Relaxed structures: Fd-3m TiW(100) [bcc (100)] on C2/m MgV2O6(001)

4 cells of TiW(100) on 5 of MgV2O6(001), with [01-1] along [100]; the film is strained by +3.1% and −3.3% in the plane and +0.4% along its normal. The learned potential PET-MAD placed the film on the substrate, for up to three pairs of terminations. DFT then relaxed up to 6 Å on each side of the interface, with the rest of the substrate held and the rest of the film rigid, and the same atoms of each slab alone.

The interface (15 Mg, 90 O, 32 Ti, 30 V and 32 W atoms), relaxed in r2SCAN+rVV10:
199
Lattice="0 9.2424 0 -8.672 4.6212 0 0 0 43.2" pbc="T T F"
O -1.734 1.05 6.679
O -6.937 5.671 6.679
O -3.468 5.671 6.679
O -8.671 10.292 6.679
O -5.202 10.292 6.679
V -8.669 5.907 7.327
V -5.2 5.907 7.327
V -1.731 5.907 7.327
V -6.934 10.528 7.327
V -3.466 10.528 7.327
O -3.464 2.837 7.804
O -8.668 7.458 7.804
O -5.199 7.458 7.804
O -1.73 7.458 7.804
O -6.933 12.08 7.804
O -8.669 4.99 8.726
O -5.2 4.99 8.726
O -1.731 4.99 8.726
O -6.934 9.611 8.726
O -3.466 9.611 8.726
Mg -6.941 3.938 9.489
Mg -3.472 3.938 9.489
Mg -0.003 3.938 9.489
Mg -5.207 8.56 9.489
Mg -1.738 8.56 9.489
O -5.202 2.803 10.193
O -1.733 2.803 10.193
O -6.936 7.424 10.193
O -3.468 7.424 10.193
O -8.671 12.045 10.193
O -6.936 4.976 11.231
O -3.467 4.976 11.231
O -8.671 9.597 11.231
O -5.202 9.597 11.231
O -1.733 9.597 11.231
V -1.733 1.974 11.637
V -6.936 6.595 11.637
V -3.467 6.595 11.637
V -8.67 11.216 11.637
V -5.202 11.216 11.637
O -3.469 2.224 12.183
O 0 2.224 12.183
O -5.203 6.846 12.183
O -1.734 6.846 12.183
O -6.938 11.467 12.183
O -5.203 3.664 12.931
O -1.734 3.664 12.931
O -6.938 8.285 12.931
O -3.469 8.285 12.931
O 0 8.285 12.931
V -6.938 3.927 13.465
V -3.469 3.927 13.465
V 0 3.927 13.465
V -5.203 8.548 13.465
V -1.734 8.548 13.465
O -1.734 0.936 13.861
O -6.938 5.557 13.861
O -3.469 5.557 13.861
O 0 5.557 13.861
O -5.203 10.178 13.861
O -3.469 3.097 14.922
O 0 3.097 14.922
O -5.203 7.718 14.922
O -1.734 7.718 14.922
O -6.938 12.339 14.922
Mg -1.734 1.963 15.596
Mg -6.938 6.584 15.596
Mg -3.469 6.584 15.596
Mg 0 6.584 15.596
Mg -5.203 11.205 15.596
O 0 0.829 16.269
O -5.203 5.45 16.269
O -1.734 5.45 16.269
O -6.938 10.071 16.269
O -3.469 10.071 16.269
O -5.203 2.989 17.331
O -1.734 2.989 17.331
O -6.938 7.611 17.331
O -3.469 7.611 17.331
O 0 7.611 17.331
V -5.203 4.62 17.727
V -1.734 4.62 17.727
V -6.938 9.241 17.727
V -3.469 9.241 17.727
V 0 9.241 17.727
O -6.938 4.883 18.26
O -3.469 4.883 18.26
O 0 4.883 18.26
O -5.203 9.504 18.26
O -1.734 9.504 18.26
O 0 1.701 19.009
O -5.203 6.322 19.009
O -1.734 6.322 19.009
O -6.938 10.943 19.009
O -3.469 10.943 19.009
V -1.746 1.939 19.543
V -6.938 6.625 19.501
V -3.457 6.561 19.54
V -8.644 11.214 19.57
V -5.225 11.224 19.564
O -5.232 3.62 19.83
O -8.644 12.855 19.831
O -1.704 3.578 19.902
O -6.937 8.24 19.931
O -3.499 8.199 19.898
O -1.752 1.117 21.005
O -3.45 5.744 21.005
O -6.94 5.903 21.017
O -8.331 10.628 21.183
O -5.549 10.633 21.179
Mg -5.179 4.638 21.577
Mg -0.029 9.249 21.577
Mg -3.358 8.881 21.75
Mg -1.848 4.27 21.752
O -3.6 3.305 22.034
O -1.607 7.917 22.039
Mg -6.94 8.316 21.99
O -6.94 12.913 22.068
O -0.162 3.272 22.347
O -5.045 7.881 22.335
V -6.925 11.253 22.397
V -3.813 2.415 23.463
O -1.484 5.286 23.496
V -1.394 7.038 23.476
O -3.73 9.905 23.48
O -0.483 0.497 23.585
O -4.719 5.128 23.586
O -6.935 9.863 23.585
O -6.939 6.84 23.677
V -0.157 2.226 23.771
V -5.051 6.854 23.771
O -2.014 2.778 24.045
O -8.338 11.958 24.027
O -5.543 11.965 24.013
O -3.196 7.415 24.057
Ti -0.858 4.346 25.106
Ti -4.32 8.985 25.105
Ti -4.998 4.19 25.239
Ti -0.193 8.82 25.243
W -6.931 10.945 25.384
W -6.935 6.599 25.68
W -2.534 2.011 25.833
W -2.679 6.627 25.841
Ti -0.391 2.002 27.091
W -6.929 4.277 27.136
Ti -0.402 6.494 27.082
Ti -4.804 6.631 27.105
W -6.933 8.88 27.069
Ti -4.805 11.123 27.097
W -2.658 4.254 27.209
W -2.54 8.877 27.213
Ti -6.935 11.176 28.641
Ti -2.6 1.944 28.711
W -4.809 4.255 28.713
W -0.425 4.266 28.723
Ti -6.932 6.616 28.714
Ti -2.581 6.565 28.704
W -4.759 8.889 28.728
W -0.376 8.874 28.701
W -0.418 1.963 30.335
Ti -6.928 4.256 30.298
Ti -2.591 4.257 30.301
W -4.763 6.581 30.335
W -0.404 6.561 30.32
Ti -6.926 8.883 30.293
Ti -2.577 8.876 30.309
W -4.772 11.183 30.327
W -2.585 1.948 31.894
Ti -4.753 4.258 31.896
Ti -0.417 4.258 31.896
W -6.921 6.569 31.894
W -2.585 6.569 31.894
Ti -4.753 8.88 31.896
Ti -0.417 8.88 31.896
W -6.921 11.19 31.894
Ti -0.42 1.949 33.511
W -6.922 4.258 33.469
W -2.586 4.258 33.469
Ti -4.756 6.57 33.511
Ti -0.42 6.57 33.511
W -6.922 8.879 33.469
W -2.586 8.879 33.469
Ti -4.756 11.191 33.511
Ti -2.586 1.948 35.094
W -4.754 4.258 35.083
W -0.418 4.258 35.083
Ti -6.922 6.569 35.094
Ti -2.586 6.569 35.094
W -4.754 8.879 35.083
W -0.418 8.879 35.083
Ti -6.922 11.19 35.094
W -0.419 1.948 36.425
W -4.755 6.569 36.425
W -0.419 6.569 36.425
W -4.755 11.19 36.425
Ti -6.916 4.263 36.681
Ti -2.58 4.263 36.681
Ti -6.916 8.884 36.681
Ti -2.58 8.884 36.681

The strained slab of Fd-3m TiW(100) [bcc (100)] alone (32 Ti and 32 W atoms), relaxed in r2SCAN+rVV10:
64
Lattice="0 9.2424 0 -8.672 4.6212 0 0 0 25.6" pbc="T T F"
Ti -0.44 4.149 7.279
Ti -4.775 4.151 7.28
Ti -4.776 8.771 7.28
Ti -0.44 8.773 7.28
W -2.605 1.839 7.533
W -6.943 6.46 7.532
W -2.608 6.46 7.534
W -6.942 11.081 7.534
Ti -0.439 1.839 8.801
W -6.943 4.15 8.831
W -2.607 4.15 8.832
Ti -4.775 6.461 8.8
Ti -0.439 6.461 8.799
W -6.943 8.771 8.831
W -2.607 8.771 8.832
Ti -4.775 11.082 8.799
Ti -2.607 1.84 10.384
W -4.775 4.15 10.41
W -0.439 4.15 10.41
Ti -6.943 6.461 10.383
Ti -2.607 6.461 10.384
W -4.775 8.771 10.41
W -0.439 8.771 10.41
Ti -6.943 11.082 10.384
W -0.439 1.84 12.037
Ti -6.943 4.151 12.028
Ti -2.607 4.151 12.028
W -4.775 6.461 12.037
W -0.439 6.461 12.037
Ti -6.943 8.772 12.028
Ti -2.607 8.772 12.028
W -4.775 11.082 12.037
W -2.607 1.839 13.587
Ti -4.775 4.15 13.589
Ti -0.439 4.15 13.589
W -6.944 6.46 13.587
W -2.607 6.461 13.587
Ti -4.775 8.772 13.589
Ti -0.439 8.772 13.589
W -6.944 11.082 13.587
Ti -0.442 1.841 15.204
W -6.944 4.15 15.162
W -2.608 4.15 15.162
Ti -4.778 6.462 15.204
Ti -0.442 6.462 15.204
W -6.944 8.771 15.162
W -2.608 8.771 15.162
Ti -4.778 11.083 15.204
Ti -2.609 1.84 16.787
W -4.776 4.15 16.776
W -0.44 4.15 16.776
Ti -6.945 6.461 16.787
Ti -2.609 6.461 16.787
W -4.776 8.771 16.776
W -0.44 8.771 16.776
Ti -6.945 11.082 16.787
W -0.441 1.84 18.118
W -4.777 6.461 18.118
W -0.441 6.461 18.118
W -4.777 11.082 18.118
Ti -6.938 4.155 18.374
Ti -2.602 4.155 18.374
Ti -6.938 8.776 18.374
Ti -2.602 8.776 18.374
